Relaxed structures: Pm-3m NbIr3(110) on Pnma MoO3(100)

2 cells of NbIr3(110) on 3 of MoO3(100), with [001] along [001]; the film is strained by +0.6% and +0.4% in the plane and +0.0% along its normal. The learned potential PET-MAD placed the film on the substrate, for up to three pairs of terminations. DFT then relaxed up to 6 Å on each side of the interface, with the rest of the substrate held and the rest of the film rigid, and the same atoms of each slab alone.

The interface (30 Ir, 18 Mo, 10 Nb and 54 O atoms), relaxed in r2SCAN+rVV10:
112
Lattice="0 3.9015 0 -11.0606 0 0 0 0 48" pbc="T T F"
O -10.141 0.112 7.152
O -6.455 0.112 7.152
O -2.768 0.112 7.152
Mo -10.141 0.282 8.809
Mo -6.454 0.282 8.809
Mo -2.768 0.282 8.809
O -10.143 2.015 9.025
O -6.456 2.015 9.025
O -2.769 2.015 9.025
O -8.299 3.886 9.349
O -4.612 3.886 9.349
O -0.925 3.886 9.349
O -10.143 0.001 11.186
O -6.456 0.001 11.186
O -2.77 0.001 11.186
O -8.3 1.88 11.486
O -4.614 1.88 11.486
O -0.927 1.88 11.486
Mo -8.297 3.609 11.714
Mo -4.61 3.609 11.714
Mo -0.923 3.609 11.714
O -8.296 3.767 13.379
O -4.609 3.767 13.379
O -0.922 3.767 13.379
O -10.139 1.817 13.974
O -6.452 1.817 13.974
O -2.765 1.817 13.974
Mo -10.139 1.651 15.64
Mo -6.452 1.651 15.64
Mo -2.765 1.651 15.64
O -10.139 3.819 15.862
O -6.452 3.819 15.862
O -2.765 3.819 15.862
O -8.296 1.95 16.17
O -4.609 1.95 16.17
O -0.922 1.95 16.17
O -10.139 1.951 17.99
O -6.452 1.951 17.99
O -2.765 1.951 17.99
O -8.296 0.082 18.299
O -4.609 0.082 18.299
O -0.922 0.082 18.299
Mo -8.296 2.25 18.521
Mo -4.609 2.25 18.521
Mo -0.922 2.25 18.521
O -8.296 2.085 20.187
O -4.609 2.085 20.187
O -0.922 2.085 20.187
O -10.139 0.134 20.782
O -6.452 0.134 20.782
O -2.765 0.134 20.782
Mo -6.476 0.064 22.433
Mo -2.741 0.064 22.433
Mo -10.139 0.32 22.452
O -10.139 2.085 22.645
O -6.496 2.08 22.679
O -2.721 2.08 22.679
O -4.609 0.11 23.029
O -8.317 0.092 23.137
O -0.901 0.092 23.137
O -10.139 0.141 24.765
O -6.479 0.101 25.009
O -2.738 0.101 25.01
O -4.609 1.959 25.04
Mo -4.609 3.669 25.064
O -8.301 1.99 25.288
O -0.915 1.99 25.288
Mo -8.324 3.721 25.282
Mo -0.893 3.721 25.282
O -4.609 0.041 26.905
O -8.757 0.04 27.111
O -0.46 0.04 27.111
Nb -10.139 0.094 28.616
Ir -7.358 0.103 28.785
Nb -4.609 0.093 28.759
Ir -1.859 0.103 28.785
Ir -8.78 2.05 30.006
Ir -5.994 2.046 30.018
Ir -3.223 2.046 30.018
Ir -0.437 2.05 30.006
Ir -10.139 0.097 31.399
Nb -7.379 0.096 31.401
Nb -1.838 0.096 31.401
Ir -4.609 0.098 31.466
Ir -8.761 2.048 32.78
Ir -5.989 2.046 32.792
Ir -3.229 2.046 32.792
Ir -0.456 2.048 32.78
Nb -10.139 0.096 34.158
Ir -7.374 0.097 34.158
Nb -4.608 0.096 34.158
Ir -1.843 0.097 34.158
Ir -8.756 2.046 35.533
Ir -5.991 2.047 35.531
Ir -3.226 2.046 35.533
Ir -0.461 2.047 35.531
Ir -10.139 0.096 36.891
Nb -7.374 0.098 36.926
Ir -4.609 0.096 36.891
Nb -1.843 0.098 36.926
Ir -8.759 2.046 38.258
Ir -5.985 2.044 38.256
Ir -3.229 2.046 38.258
Ir -0.455 2.044 38.256
Ir -7.371 0.096 39.611
Ir -1.841 0.096 39.611
Nb -10.136 0.099 39.731
Nb -4.606 0.099 39.731
Ir -8.768 2.045 40.883
Ir -5.968 2.047 40.883
Ir -3.237 2.045 40.883
Ir -0.438 2.047 40.883

The strained slab of Pm-3m NbIr3(110) alone (30 Ir and 10 Nb atoms), relaxed in r2SCAN+rVV10:
40
Lattice="0 3.9015 0 -11.0606 0 0 0 0 25.6" pbc="T T F"
Nb -10.137 0.011 6.779
Ir -7.372 0.011 6.772
Nb -4.607 0.011 6.779
Ir -1.842 0.011 6.772
Ir -8.767 1.962 7.89
Ir -5.978 1.962 7.89
Ir -3.236 1.962 7.89
Ir -0.448 1.962 7.89
Ir -10.138 0.011 9.339
Ir -4.607 0.011 9.339
Nb -7.372 0.011 9.386
Nb -1.842 0.011 9.386
Ir -8.759 1.962 10.727
Ir -5.986 1.962 10.727
Ir -3.228 1.962 10.727
Ir -0.456 1.962 10.727
Nb -10.137 0.011 12.111
Ir -7.372 0.012 12.111
Nb -4.607 0.011 12.111
Ir -1.842 0.012 12.111
Ir -8.755 1.961 13.486
Ir -5.989 1.962 13.484
Ir -3.224 1.961 13.486
Ir -0.459 1.962 13.484
Ir -10.137 0.011 14.845
Ir -4.607 0.011 14.845
Nb -7.372 0.013 14.88
Nb -1.842 0.013 14.88
Ir -8.758 1.961 16.211
Ir -5.984 1.958 16.21
Ir -3.228 1.961 16.211
Ir -0.453 1.958 16.21
Ir -7.369 0.011 17.564
Ir -1.839 0.011 17.564
Nb -10.134 0.014 17.684
Nb -4.604 0.014 17.684
Ir -8.766 1.96 18.836
Ir -5.967 1.962 18.836
Ir -3.236 1.96 18.836
Ir -0.437 1.962 18.836

The interface (30 Ir, 18 Mo, 10 Nb and 54 O atoms), relaxed in r2SCAN+rVV10:
112
Lattice="0 3.9015 0 -11.0606 0 0 0 0 48" pbc="T T F"
O -10.141 0.112 7.043
O -6.455 0.112 7.043
O -2.768 0.112 7.043
Mo -10.141 0.282 8.699
Mo -6.454 0.282 8.699
Mo -2.768 0.282 8.699
O -10.143 2.015 8.916
O -6.456 2.015 8.916
O -2.769 2.015 8.916
O -8.299 3.886 9.24
O -4.612 3.886 9.24
O -0.925 3.886 9.24
O -10.143 0.001 11.077
O -6.456 0.001 11.077
O -2.77 0.001 11.077
O -8.3 1.88 11.377
O -4.614 1.88 11.377
O -0.927 1.88 11.377
Mo -8.297 3.609 11.605
Mo -4.61 3.609 11.605
Mo -0.923 3.609 11.605
O -8.296 3.767 13.27
O -4.609 3.767 13.27
O -0.922 3.767 13.27
O -10.139 1.817 13.864
O -6.452 1.817 13.864
O -2.765 1.817 13.864
Mo -10.139 1.651 15.53
Mo -6.452 1.651 15.53
Mo -2.765 1.651 15.53
O -10.139 3.819 15.753
O -6.452 3.819 15.753
O -2.765 3.819 15.753
O -8.296 1.95 16.061
O -4.609 1.95 16.061
O -0.922 1.95 16.061
O -10.139 1.951 17.881
O -6.452 1.951 17.881
O -2.765 1.951 17.881
O -8.296 0.082 18.189
O -4.609 0.082 18.189
O -0.922 0.082 18.189
Mo -8.296 2.25 18.412
Mo -4.609 2.25 18.412
Mo -0.922 2.25 18.412
O -8.296 2.085 20.078
O -4.609 2.085 20.078
O -0.922 2.085 20.078
O -10.139 0.134 20.672
O -6.452 0.134 20.672
O -2.765 0.134 20.672
Mo -10.136 0.277 22.334
Mo -6.457 0.279 22.335
Mo -2.745 0.277 22.336
O -6.491 2.041 22.537
O -2.711 2.04 22.54
O -10.133 2.035 22.574
O -4.6 0.056 22.871
O -8.336 0.031 22.995
O -0.87 0.032 23
O -6.416 0.03 24.585
O -2.783 0.032 24.607
O -10.133 0.023 25.044
O -4.599 1.907 25.012
O -8.269 1.912 25.087
O -0.934 1.912 25.089
Mo -4.604 3.648 25.115
Mo -8.245 3.655 25.18
Mo -0.956 3.652 25.201
O -7.854 3.844 26.899
O -4.626 3.847 26.862
O -1.326 3.844 26.921
Ir -7.473 0.027 28.801
Ir -4.649 0.033 28.802
Ir -1.824 0.034 28.82
Ir -10.177 0.038 28.913
Nb -3.269 1.987 30.024
Nb -8.809 1.985 30.057
Ir -6.041 1.982 30.129
Ir -0.512 1.986 30.171
Ir -10.202 0.036 31.527
Ir -7.429 0.036 31.499
Ir -4.655 0.034 31.483
Ir -1.92 0.035 31.494
Nb -6.044 1.986 32.806
Nb -0.525 1.986 32.839
Ir -8.802 1.986 32.868
Ir -3.284 1.985 32.852
Ir -10.196 0.035 34.231
Ir -7.431 0.035 34.228
Ir -4.666 0.035 34.231
Ir -1.901 0.035 34.228
Nb -8.813 1.986 35.604
Ir -6.049 1.987 35.604
Nb -3.283 1.986 35.604
Ir -0.518 1.987 35.604
Ir -10.194 0.033 36.977
Ir -7.434 0.033 36.977
Ir -4.663 0.033 36.977
Ir -1.903 0.033 36.977
Ir -8.813 1.985 38.366
Nb -6.05 1.985 38.35
Ir -3.283 1.985 38.366
Nb -0.519 1.985 38.35
Ir -10.185 0.032 39.799
Ir -7.443 0.033 39.803
Ir -4.654 0.032 39.799
Ir -1.913 0.033 39.803
Nb -8.813 1.983 40.95
Ir -6.046 1.984 40.942
Nb -3.283 1.983 40.95
Ir -0.516 1.984 40.942

The strained slab of Pm-3m NbIr3(110) alone (30 Ir and 10 Nb atoms), relaxed in r2SCAN+rVV10:
40
Lattice="0 3.9015 0 -11.0606 0 0 0 0 25.6" pbc="T T F"
Ir -10.15 0.035 6.764
Ir -7.444 0.035 6.764
Ir -4.62 0.035 6.764
Ir -1.913 0.035 6.764
Nb -8.797 1.986 7.944
Nb -3.267 1.986 7.944
Ir -6.032 1.986 8.027
Ir -0.502 1.986 8.027
Ir -10.187 0.035 9.408
Ir -7.407 0.035 9.408
Ir -4.657 0.035 9.409
Ir -1.877 0.035 9.408
Nb -6.032 1.986 10.731
Nb -0.502 1.986 10.731
Ir -8.797 1.986 10.762
Ir -3.267 1.986 10.762
Ir -10.18 0.035 12.117
Ir -7.414 0.035 12.115
Ir -4.649 0.035 12.117
Ir -1.884 0.035 12.115
Nb -8.797 1.986 13.491
Ir -6.032 1.987 13.49
Nb -3.267 1.986 13.491
Ir -0.502 1.987 13.49
Ir -10.177 0.033 14.863
Ir -7.417 0.033 14.864
Ir -4.647 0.033 14.863
Ir -1.887 0.033 14.864
Nb -6.033 1.985 16.237
Nb -0.503 1.985 16.237
Ir -8.797 1.985 16.252
Ir -3.266 1.985 16.252
Ir -10.168 0.032 17.685
Ir -7.426 0.033 17.689
Ir -4.638 0.032 17.685
Ir -1.896 0.033 17.689
Nb -8.797 1.983 18.836
Ir -6.03 1.984 18.828
Nb -3.266 1.983 18.836
Ir -0.499 1.984 18.828
